Relaxed point defects in BeSiP2 (I-42d)

Each is one defect in a periodic cell, named by the atoms that it adds and removes. Nearby atoms may have rearranged, and its site needn't be the most stable one. Unless it was free, the lattice is the bulk crystal's, which may come from another functional.

One P vacancy (Be12P23Si12, charge -3), relaxed in r2SCAN+rVV10:
47
Lattice="2.5537 -7.6611 -5.0915 2.5537 7.6611 -5.0915 7.6611 -2.5537 5.0915" pbc="T T T"
Be 5.132 -2.515 -7.662
Si 7.266 0.375 -7.552
Be 5.475 2.183 -7.598
P 3.848 -3.72 -6.442
P 3.9 1.308 -6.352
P 6.406 -1.344 -6.324
Si 4.856 -5.276 -5.076
Be 2.57 -2.605 -5.112
Be 7.628 -2.589 -5.062
Si 5.123 -0.064 -5.055
Be 2.599 2.557 -5.119
P 6.369 -3.9 -3.869
P 11.589 -3.794 -3.869
P 3.748 -1.307 -3.792
P 8.907 -1.299 -3.806
P 6.469 1.272 -3.809
P 3.803 3.853 -3.834
Be 7.618 -5.111 -2.558
Be 2.568 0.019 -2.57
Si 5.123 -2.602 -2.55
Si 10.253 -2.572 -2.529
Be 7.67 -0.012 -2.545
Si 5.123 2.556 -2.54
P 8.93 -8.966 -1.338
P 8.933 -3.902 -1.269
P 1.302 -1.205 -1.291
P 6.352 -1.201 -1.266
P 8.982 1.217 -1.296
P 3.812 1.257 -1.296
P 6.393 3.934 -1.282
P 6.404 -6.313 -1.203
P 3.878 -3.928 -1.223
Be 10.086 5.007 -0.215
Si 7.696 2.578 -0.054
Si 7.72 -7.661 0.001
Si 7.623 -2.554 -0.009
Si 2.597 -2.502 -0.003
Be 5.039 0.026 -0.019
Be 5.17 -5.093 0.06
P 9.001 -1.261 1.236
P 6.297 1.306 1.222
P 9.2 -6.579 1.313
P 6.321 -3.79 1.345
P 3.71 -1.071 1.326
Si 7.753 -5.146 2.495
Be 5.035 -2.441 2.505
Si 7.652 0.058 2.495

One P vacancy (Be12P23Si12, charge -1), loosely relaxed in r2SCAN+rVV10:
47
Lattice="2.5537 -7.6611 -5.0915 2.5537 7.6611 -5.0915 7.6611 -2.5537 5.0915" pbc="T T T"
Si 7.444 0.153 -7.652
Be 5.146 -2.51 -7.649
Be 5.037 2.618 -7.485
P 3.853 -3.719 -6.448
P 6.428 -1.387 -6.312
P 3.856 1.298 -6.333
Si 4.788 -5.335 -5.121
Si 5.146 -0.064 -5.072
Si 10.205 -0.019 -5.091
Be 2.583 2.562 -5.079
Be 7.607 -2.659 -5.05
P 6.302 -3.995 -3.876
P 11.65 -3.732 -3.848
P 3.762 -1.312 -3.828
P 8.871 -1.319 -3.808
P 6.466 1.269 -3.815
P 3.8 3.844 -3.813
Be 7.609 -5.14 -2.576
Si 5.119 -2.612 -2.585
Be 2.596 0.009 -2.588
Si 10.233 -2.564 -2.548
Be 7.671 -0.013 -2.549
Si 5.121 2.543 -2.53
P 8.97 -8.955 -1.296
P 6.387 -6.357 -1.263
P 8.924 -3.915 -1.305
P 1.346 -1.187 -1.269
P 6.366 -1.227 -1.293
P 3.807 1.233 -1.297
P 8.972 1.214 -1.278
P 6.408 3.909 -1.272
P 3.866 -3.904 -1.237
Be 10.229 -5.13 -0.058
Be 0.082 0.106 -0.09
Be 5.159 -5.133 0.016
Si 2.604 -2.523 0.04
Si 7.668 -2.55 -0.029
Be 5.071 0.015 -0.04
Si 7.721 2.598 -0.016
P 6.331 1.31 1.214
P 9.051 -6.425 1.267
P 6.35 -3.822 1.286
P 8.998 -1.265 1.257
P 3.849 -1.184 1.325
Be 5.104 -2.511 2.543
Si 7.665 0.069 2.503
Si 7.711 -5.098 2.56

One P vacancy (Be12P23Si12, charge -2, atomic moments summing to 0.3 μB), relaxed in r2SCAN+rVV10:
47
Lattice="2.5537 -7.6611 -5.0915 2.5537 7.6611 -5.0915 7.6611 -2.5537 5.0915" pbc="T T T"
Be 5.139 -2.518 -7.653
Si 7.29 0.331 -7.58
Be 5.437 2.228 -7.605
P 3.855 -3.719 -6.434
P 3.9 1.311 -6.356
P 6.408 -1.351 -6.319
Si 4.866 -5.258 -5.061
Be 7.638 -2.597 -5.065
Si 5.117 -0.067 -5.052
Be 2.599 2.56 -5.113
P 6.373 -3.897 -3.867
P 11.594 -3.789 -3.85
P 3.75 -1.312 -3.79
P 8.896 -1.299 -3.807
P 6.463 1.27 -3.811
P 3.798 3.849 -3.83
Be 7.618 -5.111 -2.565
Be 2.574 0.021 -2.568
Si 5.129 -2.599 -2.55
Si 10.246 -2.561 -2.534
Be 7.668 -0.009 -2.544
Si 5.116 2.554 -2.538
P 8.936 -8.964 -1.331
P 8.931 -3.901 -1.282
P 1.309 -1.205 -1.29
P 6.36 -1.206 -1.264
P 8.976 1.215 -1.29
P 3.802 1.26 -1.289
P 6.4 3.922 -1.283
P 6.391 -6.323 -1.234
P 3.875 -3.923 -1.235
Be 10.101 5.022 -0.195
Si 7.691 -7.664 -0.005
Be 5.165 -5.102 0.045
Be 10.225 -5.145 -0.027
Si 2.588 -2.513 0.006
Si 7.651 -2.549 -0.013
Be 5.04 0.027 -0.02
Si 7.692 2.577 -0.033
P 9.007 -1.257 1.245
P 6.307 1.3 1.227
P 9.145 -6.531 1.291
P 6.343 -3.809 1.315
P 3.723 -1.088 1.319
Si 7.747 -5.144 2.517
Be 5.049 -2.462 2.511
Si 7.667 0.062 2.505

One Be vacancy (Be11P24Si12, charge -2), relaxed in r2SCAN+rVV10:
47
Lattice="2.5537 -7.6611 -5.0915 2.5537 7.6611 -5.0915 7.6611 -2.5537 5.0915" pbc="T T T"
Be 5.08 -2.538 -7.667
P 3.836 -3.774 -6.367
P 6.39 -1.333 -6.382
P 3.825 1.329 -6.368
Si 5.076 -5.135 -5.054
Be 7.668 -2.535 -5.1
Si 5.109 -0.008 -5.102
P 3.746 -6.444 -3.864
P 11.578 -3.785 -3.859
P 6.453 -3.82 -3.834
P 3.769 -1.28 -3.811
P 8.894 -1.273 -3.822
P 6.442 1.279 -3.815
P 3.777 3.83 -3.823
Si 5.101 -7.619 -2.576
Be 2.586 -5.145 -2.579
Be 7.653 -5.11 -2.552
Si 10.232 -2.599 -2.573
Be 7.675 0.001 -2.551
Si 5.112 -2.568 -2.542
Be 2.523 -0.026 -2.531
Si 5.106 2.559 -2.531
P 6.388 -6.321 -1.26
P 3.843 -3.919 -1.27
P 8.931 -3.896 -1.267
P 6.387 -1.213 -1.27
P 3.815 1.214 -1.272
P 8.937 1.224 -1.265
P 6.397 3.903 -1.269
P 8.972 -9.036 -1.241
P 1.25 -1.201 -1.233
Si 7.695 -7.688 -0.05
Be 5.125 -5.109 0.006
Be 10.214 -5.122 0
Si 7.656 -2.565 0.009
Si 2.541 -2.541 -0.049
Be 5.095 -0.001 -0.001
Be 10.208 -0.007 0.002
Si 7.679 2.582 0.041
P 9.001 -6.404 1.269
P 6.335 -3.844 1.298
P 3.886 -1.284 1.266
P 8.98 -1.271 1.285
P 6.317 1.274 1.263
Si 7.719 -5.104 2.577
Be 5.125 -2.525 2.552
Si 7.609 -0.016 2.581

One Be vacancy (Be11P24Si12, charge -1, atomic moments summing to 0.5 μB), relaxed in r2SCAN+rVV10:
47
Lattice="2.5537 -7.6611 -5.0915 2.5537 7.6611 -5.0915 7.6611 -2.5537 5.0915" pbc="T T T"
Be 5.079 -2.527 -7.663
P 3.841 -3.761 -6.362
P 6.386 -1.337 -6.375
P 3.83 1.334 -6.373
Si 5.089 -5.125 -5.053
Be 7.667 -2.542 -5.094
Si 5.103 -0.005 -5.101
Si 10.246 -0.036 -5.087
Be 7.669 2.543 -5.082
P 3.75 -6.439 -3.879
P 11.581 -3.766 -3.883
P 6.458 -3.82 -3.825
P 3.768 -1.285 -3.814
P 8.885 -1.288 -3.807
P 6.441 1.275 -3.817
P 3.764 3.829 -3.815
Si 5.088 -7.624 -2.564
Be 2.583 -5.144 -2.57
Si 10.239 -2.603 -2.561
Be 7.66 -5.113 -2.544
Si 5.112 -2.563 -2.54
Be 2.539 -0.001 -2.542
Be 7.666 -0.001 -2.546
Si 5.105 2.555 -2.531
Be 7.668 5.093 -2.543
P 8.947 -9.026 -1.294
P 6.403 -6.334 -1.265
P 3.831 -3.911 -1.276
P 8.932 -3.9 -1.266
P 1.265 -1.192 -1.277
P 6.386 -1.215 -1.267
P 3.821 1.216 -1.268
P 8.93 1.219 -1.267
P 6.387 3.895 -1.264
Be 10.212 -5.116 0.003
Si 7.66 -2.562 0.004
Si 2.53 -2.537 -0.006
Be 5.098 -0.005 0.002
Be 10.214 0 -0.008
Si 7.681 2.575 0.045
P 9.016 -6.396 1.28
P 6.329 -3.851 1.277
P 3.89 -1.274 1.277
P 8.997 -1.27 1.267
P 6.311 1.268 1.268
Si 7.688 -5.11 2.568
Si 7.653 -0.004 2.564

One Si vacancy (Be12P24Si11, charge -4), loosely relaxed in r2SCAN+rVV10:
47
Lattice="2.5537 -7.6611 -5.0915 2.5537 7.6611 -5.0915 7.6611 -2.5537 5.0915" pbc="T T T"
Be 5.106 -0.009 -10.167
Be 5.19 -2.512 -7.627
Si 7.622 -0.112 -7.587
Be 5.041 2.499 -7.604
P 3.853 -3.755 -6.361
P 6.326 -1.267 -6.323
P 3.86 1.284 -6.303
Be 7.599 -2.501 -5.153
Si 5.121 -5.124 -5.091
Si 10.175 0.004 -5.085
Be 2.602 2.532 -5.144
Si 5.123 5.07 -5.095
Be 2.585 -2.507 -5.049
Be 7.612 2.485 -5.026
P 3.835 -1.23 -3.876
P 6.369 1.197 -3.872
P 3.787 -6.41 -3.803
P 6.422 -3.81 -3.816
P 11.535 -3.803 -3.788
P 8.83 -1.278 -3.84
P 3.786 3.81 -3.811
Be 7.647 -5.092 -2.551
Si 4.999 -2.522 -2.59
Be 2.595 -0.072 -2.588
Be 7.627 0.063 -2.588
Si 5.213 2.508 -2.604
Si 10.239 -2.427 -2.496
Si 10.225 2.538 -2.541
P 8.936 -8.993 -1.271
P 6.372 -6.333 -1.291
P 3.837 -3.94 -1.26
P 8.952 -3.876 -1.289
P 1.281 -1.218 -1.261
P 6.382 -1.228 -1.3
P 3.844 1.223 -1.301
P 8.945 1.213 -1.25
P 6.361 3.925 -1.246
Si 7.658 -2.558 -0.019
Be 5.124 -0.001 -0.036
Si 7.674 2.597 -0.012
P 9.006 -6.383 1.25
P 3.922 -1.269 1.236
P 6.331 -3.849 1.272
P 9.009 -1.281 1.264
P 6.338 1.286 1.267
Be 5.104 -2.559 2.535
Si 7.685 0.002 2.548

One Si vacancy (Be12P24Si11, charge -3, atomic moments summing to 0.5 μB), loosely relaxed in r2SCAN+rVV10:
47
Lattice="2.5537 -7.6611 -5.0915 2.5537 7.6611 -5.0915 7.6611 -2.5537 5.0915" pbc="T T T"
Be 5.144 -2.532 -7.649
Si 7.621 -0.057 -7.611
Be 5.081 2.532 -7.635
P 3.841 -3.753 -6.362
P 6.304 -1.285 -6.371
P 3.899 1.296 -6.368
Si 5.129 -5.115 -5.108
Be 7.581 -2.486 -5.103
Si 10.183 0.004 -5.085
Be 2.628 2.505 -5.102
Si 5.116 5.075 -5.099
Be 2.552 7.657 -5.09
Be 2.592 -2.509 -5.041
Be 7.611 2.496 -5.021
P 3.851 -1.233 -3.88
P 6.366 1.212 -3.867
P 3.783 -6.388 -3.83
P 6.422 -3.815 -3.808
P 11.538 -3.819 -3.817
P 8.839 -1.268 -3.818
P 3.795 3.813 -3.802
Si 5.003 -2.523 -2.584
Be 2.611 -0.069 -2.584
Be 7.611 0.054 -2.572
Si 5.21 2.513 -2.59
Be 7.652 5.104 -2.551
Be 7.649 -5.098 -2.548
Si 10.238 -2.484 -2.516
Si 10.221 2.545 -2.535
P 8.931 -8.994 -1.274
P 6.369 -6.326 -1.278
P 3.843 -3.932 -1.256
P 8.948 -3.887 -1.277
P 1.286 -1.213 -1.266
P 6.376 -1.234 -1.288
P 3.854 1.22 -1.295
P 8.955 1.19 -1.255
P 6.35 3.939 -1.241
Si 7.66 -2.556 -0.009
Be 5.116 -0.004 -0.021
Si 7.661 2.576 -0.016
P 8.997 -6.372 1.252
P 6.326 -3.845 1.275
P 3.902 -1.274 1.254
P 9.018 -1.29 1.272
P 6.335 1.276 1.275
Si 7.687 -0.004 2.55

One interstitial P atom (Be12P25Si12, charge +1), loosely relaxed in r2SCAN+rVV10:
49
Lattice="2.5537 -7.6611 -5.0915 2.5537 7.6611 -5.0915 7.6611 -2.5537 5.0915" pbc="T T T"
Be 4.957 -1.676 -7.645
P 3.84 1.322 -6.443
P 3.76 -3.971 -6.3
P 6.433 -1.256 -6.296
Si 5.174 -5.191 -5.052
Be 7.653 -2.582 -5.092
Be 2.576 -2.512 -5.138
Si 5.096 0.045 -5.067
Si 10.187 -0.01 -5.117
Be 7.654 2.539 -5.109
Si 5.099 5.091 -5.103
P 11.345 -3.49 -3.966
P 3.952 3.47 -3.961
P 3.77 -6.395 -3.819
P 6.455 -3.837 -3.822
P 3.772 -1.284 -3.831
P 8.757 -1.194 -3.833
P 6.475 1.27 -3.804
P 2.065 4.137 -3.188
Be 2.55 -5.097 -2.589
Be 7.674 -5.116 -2.577
Si 5.102 -2.57 -2.551
Si 10.077 -2.434 -2.569
Be 2.53 -0.058 -2.552
Si 10.211 2.516 -2.574
Be 7.611 5.035 -2.558
Si 5.131 -7.633 -2.54
Be 7.619 0.01 -2.526
Si 5.176 2.439 -2.452
P 8.857 -9.054 -1.317
P 6.406 -6.292 -1.293
P 3.817 -3.915 -1.286
P 8.939 -3.904 -1.316
P 1.241 -1.249 -1.262
P 6.376 -1.243 -1.263
P 3.826 1.12 -1.265
P 8.955 1.184 -1.279
P 6.377 3.854 -1.243
Be 10.182 -0.159 -0.099
Si 7.629 -2.627 -0.015
Be 5.101 -0.061 0.019
Si 7.698 2.522 0.029
P 9.016 -6.39 1.214
P 8.973 -1.373 1.249
P 6.292 -3.875 1.272
P 3.862 -1.318 1.298
P 6.315 1.259 1.266
Si 7.59 -0.106 2.499
Be 7.677 -2.47 5.002

One interstitial P atom (Be12P25Si12, charge +3), loosely relaxed in r2SCAN+rVV10:
49
Lattice="2.5537 -7.6611 -5.0915 2.5537 7.6611 -5.0915 7.6611 -2.5537 5.0915" pbc="T T T"
Be 5.14 -2.424 -7.533
P 3.905 1.296 -6.412
P 3.779 -3.811 -6.326
P 6.432 -1.308 -6.321
Be 2.634 2.419 -5.22
Si 5.127 -5.129 -5.061
Be 7.656 -2.554 -5.058
Si 5.129 -0.006 -5.053
Si 10.178 0.009 -5.08
P 11.524 -3.793 -3.852
P 3.76 -6.387 -3.817
P 6.44 -3.819 -3.817
P 3.765 -1.273 -3.821
P 8.867 -1.278 -3.797
P 6.481 1.294 -3.804
P 3.882 3.805 -3.843
Si 5.12 -7.641 -2.552
Be 2.572 -5.086 -2.581
Be 2.591 0.004 -2.555
Be 7.637 5.095 -2.576
Be 7.629 -5.095 -2.547
Si 5.096 -2.555 -2.548
Si 10.18 -2.552 -2.517
Be 7.647 -0.043 -2.533
Si 5.135 2.474 -2.473
P 6.377 -6.306 -1.27
P 3.822 -3.902 -1.283
P 8.914 -3.9 -1.274
P 1.267 -1.166 -1.308
P 6.355 -1.198 -1.275
P 3.812 1.188 -1.252
P 8.943 1.25 -1.299
P 6.338 3.942 -1.296
P 8.85 -9.063 -1.223
Si 7.614 -2.561 -0.053
Si 2.588 -2.474 -0.096
Be 5.108 -5.089 -0.01
Be 10.185 -5.047 0.007
Be 0.02 0.015 -0.012
Be 5.094 -0.017 0.006
Si 7.579 2.595 -0.036
P 9.017 -6.396 1.247
P 6.316 -3.822 1.276
P 3.881 -1.28 1.276
P 8.948 -1.304 1.317
P 9.327 1.224 1.274
P 6.275 1.287 1.278
Si 7.711 -5.08 2.494
Si 7.524 -0.055 2.618

One interstitial P atom (Be12P25Si12, charge -1), loosely relaxed in r2SCAN+rVV10:
49
Lattice="2.5537 -7.6611 -5.0915 2.5537 7.6611 -5.0915 7.6611 -2.5537 5.0915" pbc="T T T"
Be 5.085 -2.553 -7.669
P 3.935 1.348 -6.517
P 6.386 -1.345 -6.389
P 3.825 -3.663 -6.3
Be 2.687 2.505 -5.202
Si 5.103 -5.089 -5.119
Be 7.678 -2.546 -5.125
Be 12.752 -2.541 -5.089
Si 5.122 0.024 -5.131
Si 5.089 5.107 -5.091
Si 10.146 0.028 -5.032
P 3.787 -6.373 -3.854
P 6.415 -3.784 -3.86
P 11.539 -3.845 -3.851
P 8.641 -6.21 -3.776
P 3.791 -1.263 -3.82
P 8.825 -1.265 -3.79
P 6.459 1.316 -3.841
P 3.757 3.806 -3.825
Be 2.603 -5.062 -2.64
Si 10.206 -2.571 -2.58
Si 5.119 -2.524 -2.593
Si 5.125 2.568 -2.552
Si 5.106 -7.641 -2.547
Be 7.516 -4.983 -2.54
Be 7.628 0.02 -2.548
Be 2.714 -0.099 -2.381
Si 9.912 -7.356 -2.283
P 8.89 -3.906 -1.353
P 6.35 -6.286 -1.251
P 3.827 -3.858 -1.304
P 1.264 -1.196 -1.254
P 6.376 -1.216 -1.292
P 8.966 1.209 -1.299
P 6.423 3.9 -1.289
P 8.863 -8.964 -1.185
P 3.883 1.246 -1.236
Be 5.112 -5.022 0.005
Be 10.184 -5.028 -0.01
Si 7.775 -2.471 0
Be 5.124 0 0.02
Si 7.632 2.486 0.022
P 8.081 -0.31 0.947
P 9.631 -1.761 1.032
P 8.991 -6.335 1.249
P 6.379 -3.721 1.26
P 3.885 -1.262 1.269
Si 7.651 -5.063 2.511
Be 5.118 -2.513 2.534

One interstitial P atom (Be12P25Si12, charge -3), loosely relaxed in r2SCAN+rVV10:
49
Lattice="2.5537 -7.6611 -5.0915 2.5537 7.6611 -5.0915 7.6611 -2.5537 5.0915" pbc="T T T"
Be 5.104 -2.571 -7.684
Si 7.647 -0.009 -7.631
P 3.862 -3.778 -6.415
P 6.364 -1.352 -6.37
P 3.79 1.359 -6.391
Si 5.096 -5.111 -5.103
Be 7.665 -2.585 -5.12
Si 5.076 0.011 -5.108
Be 7.597 2.592 -5.052
Si 5.083 5.052 -5.09
P 11.528 -3.864 -3.863
P 8.883 -1.292 -3.858
P 3.752 -6.407 -3.833
P 6.408 -3.798 -3.803
P 3.798 -1.319 -3.833
P 6.416 1.285 -3.818
P 3.777 3.775 -3.793
P 8.534 -6.15 -3.507
Be 2.537 -5.09 -2.589
Si 10.205 -2.575 -2.579
Be 7.729 0.056 -2.617
Be 7.67 5.064 -2.558
Si 5.14 -2.509 -2.534
Si 5.098 2.519 -2.499
Be 2.792 -0.186 -2.387
Be 7.42 -4.93 -2.346
P 9.092 1.399 -1.606
P 8.942 -8.996 -1.328
P 3.829 -3.887 -1.295
P 8.914 -3.847 -1.262
P 1.333 -1.219 -1.276
P 6.401 3.846 -1.265
P 6.276 -6.308 -1.186
P 6.463 -1.099 -1.221
P 3.889 1.182 -1.177
Be 10.269 -5.093 -0.115
Si 7.67 -7.659 -0.047
Be 10.194 0.004 0.015
Si 7.771 -2.451 0.058
Si 7.557 2.418 0.094
Be 5.143 0.079 0.157
P 8.188 0.337 0.412
P 9.098 -6.359 1.13
P 6.364 -3.768 1.188
P 3.882 -1.303 1.284
P 9.178 -1.594 1.577
Si 7.802 -5.004 2.344
Si 7.597 0.084 2.474
Be 7.641 -2.577 5.037

One interstitial P atom (Be12P25Si12, charge +2, atomic moments summing to 0.5 μB), loosely relaxed in r2SCAN+rVV10:
49
Lattice="2.5537 -7.6611 -5.0915 2.5537 7.6611 -5.0915 7.6611 -2.5537 5.0915" pbc="T T T"
Be 4.8 -1.969 -7.337
P 3.866 1.317 -6.431
P 3.79 -3.876 -6.346
P 6.426 -1.28 -6.294
Si 5.174 -5.153 -5.066
Be 7.667 -2.568 -5.078
Si 5.114 0.043 -5.051
P 3.979 3.547 -3.985
P 11.426 -3.647 -3.873
P 3.766 -6.377 -3.834
P 6.459 -3.823 -3.823
P 3.773 -1.27 -3.826
P 8.811 -1.217 -3.828
P 6.488 1.285 -3.801
P 1.967 3.985 -3.431
Si 5.113 -7.64 -2.561
Be 2.559 -5.087 -2.591
Be 7.654 -5.12 -2.574
Si 5.106 -2.559 -2.556
Be 2.54 -0.036 -2.553
Be 7.631 5.062 -2.565
Si 10.112 -2.468 -2.546
Be 7.639 -0.004 -2.53
Si 5.178 2.456 -2.455
P 8.87 -9.054 -1.271
P 6.383 -6.302 -1.291
P 3.827 -3.905 -1.297
P 8.912 -3.895 -1.311
P 1.246 -1.219 -1.279
P 6.371 -1.222 -1.275
P 3.819 1.151 -1.273
P 8.968 1.202 -1.298
P 6.379 3.888 -1.254
Si 2.575 -2.522 -0.058
Be 10.196 -0.16 -0.116
Si 7.636 -7.655 -0.022
Be 5.102 -5.108 -0.019
Be 10.204 -5.019 -0.028
Si 7.61 -2.606 -0.027
Be 0.015 0.037 -0.032
Be 5.096 -0.044 0.003
Si 7.663 2.527 -0.007
P 9.027 -6.386 1.21
P 6.294 -3.859 1.27
P 8.963 -1.366 1.257
P 3.873 -1.299 1.286
P 6.301 1.262 1.262
Si 7.678 -5.121 2.498
Si 7.57 -0.101 2.511

One interstitial Be atom (Be13P24Si12, charge +2), loosely relaxed in r2SCAN+rVV10:
49
Lattice="2.5537 -7.6611 -5.0915 2.5537 7.6611 -5.0915 7.6611 -2.5537 5.0915" pbc="T T T"
Be 5.121 -2.543 -7.64
Si 7.662 -0.004 -7.635
Be 5.109 2.544 -7.641
P 3.869 -3.76 -6.355
P 6.379 -1.333 -6.363
P 3.818 1.363 -6.35
Be 2.567 -7.647 -5.088
Si 5.113 -5.129 -5.086
Be 2.565 -2.574 -5.1
Be 7.648 -2.521 -5.086
Si 5.107 0.008 -5.101
Si 10.204 0.002 -5.087
Be 7.659 2.529 -5.104
Be 2.571 2.589 -5.087
P 3.773 -6.389 -3.81
P 6.458 -3.829 -3.838
P 11.585 -3.792 -3.791
P 3.76 -1.277 -3.84
P 8.874 -1.268 -3.8
P 6.44 1.277 -3.812
P 3.769 3.846 -3.808
Si 5.056 -2.605 -2.603
Be 7.658 0.01 -2.567
Be 7.618 -5.093 -2.539
Si 10.219 -2.535 -2.534
Be 2.597 -0.029 -2.536
Si 5.113 2.564 -2.546
P 8.915 -9.023 -1.252
P 6.39 -6.325 -1.28
P 3.828 -3.908 -1.268
P 8.962 -3.933 -1.293
P 6.379 -1.285 -1.289
P 1.28 -1.198 -1.272
P 3.845 1.21 -1.283
P 8.944 1.285 -1.277
P 6.365 3.935 -1.272
Si 7.632 -2.673 -0.017
Si 2.562 -2.552 -0.008
Be 5.091 -0.033 -0.013
Be 7.668 -0.005 -0.03
Si 7.688 2.674 -0.004
P 6.387 1.266 1.25
P 9.021 -6.401 1.261
P 6.292 -3.87 1.291
P 3.898 -1.28 1.276
P 8.935 -1.278 1.253
Si 7.726 -5.085 2.496
Be 5.103 -2.549 2.539
Si 7.66 -0.005 2.65

One interstitial Si atom (Be12P24Si13, charge +4), loosely relaxed in r2SCAN+rVV10:
49
Lattice="2.5537 -7.6611 -5.0915 2.5537 7.6611 -5.0915 7.6611 -2.5537 5.0915" pbc="T T T"
Be 5.134 -2.518 -7.621
Si 7.661 0 -7.625
P 3.905 -3.746 -6.34
P 6.375 -1.307 -6.348
P 3.824 1.391 -6.332
Be 2.579 -7.619 -5.066
Si 5.117 -5.134 -5.07
Be 2.586 -2.581 -5.102
Be 7.642 -2.477 -5.075
Si 5.115 0.031 -5.091
Si 10.211 0.014 -5.065
Be 7.675 2.523 -5.097
Be 2.634 2.634 -5.056
P 6.478 -3.822 -3.854
P 3.766 -1.268 -3.852
P 3.785 -6.38 -3.793
P 11.613 -3.748 -3.753
P 8.88 -1.25 -3.775
P 6.434 1.299 -3.794
P 3.785 3.889 -3.783
Si 5.02 -2.651 -2.669
Be 7.668 0.044 -2.604
Be 2.578 -5.112 -2.531
Si 10.23 -2.502 -2.513
Be 2.68 -0.077 -2.481
Si 5.126 2.599 -2.533
Be 7.529 -5.01 -2.447
P 6.396 -6.338 -1.266
P 8.995 -3.941 -1.293
P 6.361 -1.332 -1.258
P 1.284 -1.173 -1.255
P 3.86 1.236 -1.281
P 8.972 1.381 -1.266
P 6.357 3.988 -1.26
P 8.909 -9.021 -1.22
P 3.853 -3.901 -1.246
Si 7.725 -0.012 -0.097
Si 7.62 -2.756 -0.002
Si 2.582 -2.533 -0.004
Be 5.036 -0.04 0.002
Si 7.71 2.792 0.008
P 6.46 1.262 1.23
P 9.065 -6.413 1.255
P 6.282 -3.893 1.325
P 3.902 -1.278 1.302
P 8.913 -1.299 1.288
Si 7.82 -5.05 2.444
Be 5.119 -2.532 2.554
Si 7.672 0.001 2.742

One interstitial Si atom (Be12P24Si13, charge +2), loosely relaxed in r2SCAN+rVV10:
49
Lattice="2.5537 -7.6611 -5.0915 2.5537 7.6611 -5.0915 7.6611 -2.5537 5.0915" pbc="T T T"
Be 5.16 -2.441 -7.533
P 3.915 1.294 -6.418
P 3.789 -3.795 -6.327
P 6.439 -1.315 -6.312
Be 2.654 2.425 -5.222
Si 5.117 -5.124 -5.07
Be 7.664 -2.556 -5.06
Si 5.133 -0.005 -5.06
Si 10.185 0.003 -5.073
P 3.768 -6.392 -3.818
P 6.439 -3.821 -3.818
P 11.536 -3.8 -3.836
P 3.765 -1.269 -3.819
P 8.864 -1.278 -3.79
P 6.47 1.291 -3.802
P 3.862 3.811 -3.835
Be 2.579 -5.088 -2.584
Si 5.121 -7.647 -2.545
Be 7.625 -5.089 -2.54
Si 10.193 -2.553 -2.527
Si 5.101 -2.55 -2.55
Be 2.574 0 -2.55
Be 7.649 -0.028 -2.537
Si 5.128 2.504 -2.498
P 6.381 -6.312 -1.263
P 3.83 -3.899 -1.284
P 8.924 -3.899 -1.274
P 1.266 -1.184 -1.296
P 6.364 -1.198 -1.272
P 3.816 1.201 -1.264
P 8.946 1.239 -1.3
P 6.346 3.945 -1.301
P 8.866 -9.056 -1.223
Si 2.579 -2.502 -0.072
Be 5.105 -5.095 -0.004
Be 10.193 -5.067 0.01
Si 7.626 -2.562 -0.039
Be 0.013 0.008 -0.007
Be 5.087 -0.01 -0.001
Si 7.581 2.588 -0.03
P 9.015 -6.39 1.252
P 6.314 -3.823 1.274
P 3.884 -1.276 1.27
P 8.968 -1.301 1.293
Si 9.217 1.232 1.258
P 6.25 1.295 1.281
Si 7.693 -5.091 2.501
Be 5.09 -2.556 2.516
Si 7.538 -0.043 2.601

One interstitial Si atom (Be12P24Si13, charge +3, atomic moments summing to 0.5 μB), loosely relaxed in r2SCAN+rVV10:
49
Lattice="2.5537 -7.6611 -5.0915 2.5537 7.6611 -5.0915 7.6611 -2.5537 5.0915" pbc="T T T"
Be 5.135 -2.529 -7.628
Si 7.667 0.004 -7.62
P 6.386 -1.322 -6.351
P 3.901 -3.741 -6.334
P 3.836 1.37 -6.34
Be 2.58 -7.63 -5.066
Si 5.126 -5.126 -5.066
Be 2.581 -2.573 -5.095
Be 7.65 -2.5 -5.077
Si 5.12 0.016 -5.093
Si 10.21 0.017 -5.067
Be 7.671 2.537 -5.097
Be 2.642 2.599 -5.069
P 3.785 -6.379 -3.794
P 6.471 -3.819 -3.832
P 11.604 -3.771 -3.769
P 3.763 -1.265 -3.839
P 8.884 -1.259 -3.79
P 6.441 1.301 -3.81
P 3.787 3.866 -3.786
Si 5.022 -2.637 -2.635
Be 7.67 0.034 -2.613
Be 2.569 -5.111 -2.538
Be 7.58 -5.042 -2.48
Si 10.23 -2.517 -2.522
Be 2.657 -0.06 -2.477
Si 5.13 2.583 -2.532
P 6.396 -6.323 -1.262
P 3.833 -3.909 -1.254
P 8.988 -3.936 -1.29
P 6.376 -1.294 -1.297
P 3.861 1.232 -1.269
P 8.978 1.336 -1.284
P 6.367 3.976 -1.272
P 8.914 -9.018 -1.219
P 1.294 -1.175 -1.248
Si 7.646 -2.709 -0.018
Si 2.575 -2.543 0
Be 5.05 -0.016 0.006
Si 7.686 0.016 -0.04
Si 7.694 2.749 0.001
P 9.047 -6.399 1.264
P 6.297 -3.858 1.301
P 3.902 -1.271 1.292
P 8.958 -1.3 1.3
P 6.385 1.314 1.297
Si 7.792 -5.03 2.461
Be 5.121 -2.525 2.546
Si 7.669 0.007 2.732
